Relaxed crystal structures

Sc2PtGa3 (P3m1), relaxed in r2SCAN:
{"group": "P3m1", "cell": {"a": 4.28, "c": 6.784}, "sites": [["Sc", "1a", 0, 0, 0], ["Sc", "1a", 0, 0, 0.4677], ["Pt", "1b", "1/3", "2/3", 0.1849], ["Ga", "1b", "1/3", "2/3", 0.7862], ["Ga", "1c", "2/3", "1/3", 0.2584], ["Ga", "1c", "2/3", "1/3", 0.6778]]}

Sc2Ga3N5 (P3m1), relaxed in r2SCAN:
{"group": "P3m1", "cell": {"a": 3.204, "c": 13.091}, "sites": [["N", "1a", 0, 0, 0], ["Sc", "1b", "1/3", "2/3", 0.127], ["N", "1c", "2/3", "1/3", 0.2026], ["Sc", "1a", 0, 0, 0.3294], ["N", "1b", "1/3", "2/3", 0.3981], ["Ga", "1b", "1/3", "2/3", 0.5416], ["N", "1a", 0, 0, 0.5955], ["Ga", "1a", 0, 0, 0.7406], ["N", "1c", "2/3", "1/3", 0.7939], ["Ga", "1c", "2/3", "1/3", 0.9388]]}

ScMoGaC (P63mc), relaxed in r2SCAN:
{"group": "P6_3mc", "cell": {"a": 3.097, "c": 13.927}, "sites": [["C", "2a", 0, 0, 0], ["Sc", "2b", "1/3", "2/3", 0.0943], ["Mo", "2b", "1/3", "2/3", 0.4163], ["Ga", "2b", "1/3", "2/3", 0.7636]]}

ScZrGaN (P63mc), relaxed in r2SCAN:
{"group": "P6_3mc", "cell": {"a": 3.243, "c": 13.998}, "sites": [["N", "2a", 0, 0, 0], ["Sc", "2b", "1/3", "2/3", 0.0849], ["Zr", "2b", "1/3", "2/3", 0.4086], ["Ga", "2b", "1/3", "2/3", 0.747]]}

ScNbGaC (P-3m1), relaxed in r2SCAN:
{"group": "P-3m1", "cell": {"a": 3.22, "c": 13.957}, "sites": [["C", "1a", 0, 0, 0], ["C", "1b", 0, 0, 0.5], ["Sc", "2d", "1/3", "2/3", 0.0898], ["Nb", "2d", "1/3", "2/3", 0.4153], ["Ga", "2d", "1/3", "2/3", 0.7422]]}
